Relaxed surfaces of Lu2Ni2Hg (Cmmm)

Miller indices refer to the conventional cell with roughly a = 3.8 Å, b = 14.0 Å, c = 3.6 Å. A slab's termination, or an adsorbate's site, needn't be the most stable one. Unless it was free, the lattice is the bulk crystal's, which may come from another functional.

A (010) slab with Cl added as an adsorbate (ClHg4Lu8Ni8), relaxed in RPBE with the first 12 atoms held:
21
Lattice="3.621 3.9411 0 -3.621 3.9411 0 0 0 27.3272" pbc="T T F"
Hg -1.811 1.971 6.379
Hg 1.811 1.971 6.379
Lu 0 0 8.378
Lu 0 3.941 8.378
Ni -1.811 1.971 9.186
Ni 1.811 1.971 9.186
Ni -1.811 3.941 10.592
Ni 1.811 3.941 10.592
Lu 0 1.971 11.442
Lu 0 5.912 11.442
Hg -1.811 3.941 13.385
Hg 1.811 3.941 13.385
Lu 0 1.971 15.323
Lu 0 5.912 15.323
Ni -1.811 3.941 16.172
Ni 1.811 3.941 16.234
Ni -1.811 2.029 17.534
Ni -1.811 5.853 17.534
Lu 0.084 3.941 18.457
Lu 3.537 3.941 18.457
Cl 1.811 3.941 20.546

A (010) slab with Cl added as an adsorbate (ClHg4Lu8Ni8), relaxed in RPBE with the first 12 atoms held:
21
Lattice="3.621 3.9411 0 -3.621 3.9411 0 0 0 27.3272" pbc="T T F"
Hg -1.811 1.971 6.379
Hg 1.811 1.971 6.379
Lu 0 0 8.378
Lu 0 3.941 8.378
Ni -1.811 1.971 9.186
Ni 1.811 1.971 9.186
Ni -1.811 3.941 10.592
Ni 1.811 3.941 10.592
Lu 0 1.971 11.442
Lu 0 5.912 11.442
Hg -1.811 3.941 13.385
Hg 1.811 3.941 13.385
Lu 0 1.961 15.319
Lu 0 5.921 15.319
Ni -1.773 3.941 16.207
Ni 1.773 3.941 16.207
Ni -1.811 1.971 17.539
Ni 1.811 1.971 17.539
Lu 0 3.941 18.437
Lu 0 0 18.498
Cl 0 0 20.955

A (010) slab with OH added as an adsorbate (HHg4Lu8Ni8O), relaxed in RPBE with the first 12 atoms held:
22
Lattice="3.621 3.9411 0 -3.621 3.9411 0 0 0 27.3272" pbc="T T F"
Hg -1.811 1.971 6.379
Hg 1.811 1.971 6.379
Lu 0 0 8.378
Lu 0 3.941 8.378
Ni -1.811 1.971 9.186
Ni 1.811 1.971 9.186
Ni -1.811 3.941 10.592
Ni 1.811 3.941 10.592
Lu 0 1.971 11.442
Lu 0 5.912 11.442
Hg -1.811 3.941 13.385
Hg 1.811 3.941 13.385
Lu 0.001 1.971 15.328
Lu -0.001 5.912 15.328
Ni -1.811 3.94 16.162
Ni 1.811 3.946 16.24
Ni -1.811 2.059 17.535
Ni -1.811 5.833 17.534
Lu 0.131 3.944 18.484
Lu 3.49 3.944 18.484
O 1.811 4.039 20.026
H 1.811 4.799 20.635

A (010) slab with OH added as an adsorbate (HHg4Lu8Ni8O), relaxed in RPBE with the first 12 atoms held:
22
Lattice="3.621 3.9411 0 -3.621 3.9411 0 0 0 27.3272" pbc="T T F"
Hg -1.811 1.971 6.379
Hg 1.811 1.971 6.379
Lu 0 0 8.378
Lu 0 3.941 8.378
Ni -1.811 1.971 9.186
Ni 1.811 1.971 9.186
Ni -1.811 3.941 10.592
Ni 1.811 3.941 10.592
Lu 0 1.971 11.442
Lu 0 5.912 11.442
Hg -1.811 3.941 13.385
Hg 1.811 3.941 13.385
Lu 0 1.957 15.322
Lu 0 5.923 15.321
Ni -1.811 3.94 16.21
Ni 1.811 3.94 16.21
Ni -1.809 5.911 17.544
Ni 1.809 5.911 17.544
Lu 0 0 18.373
Lu 0 3.94 18.589
O 0 3.936 20.607
H 0 3.938 21.569
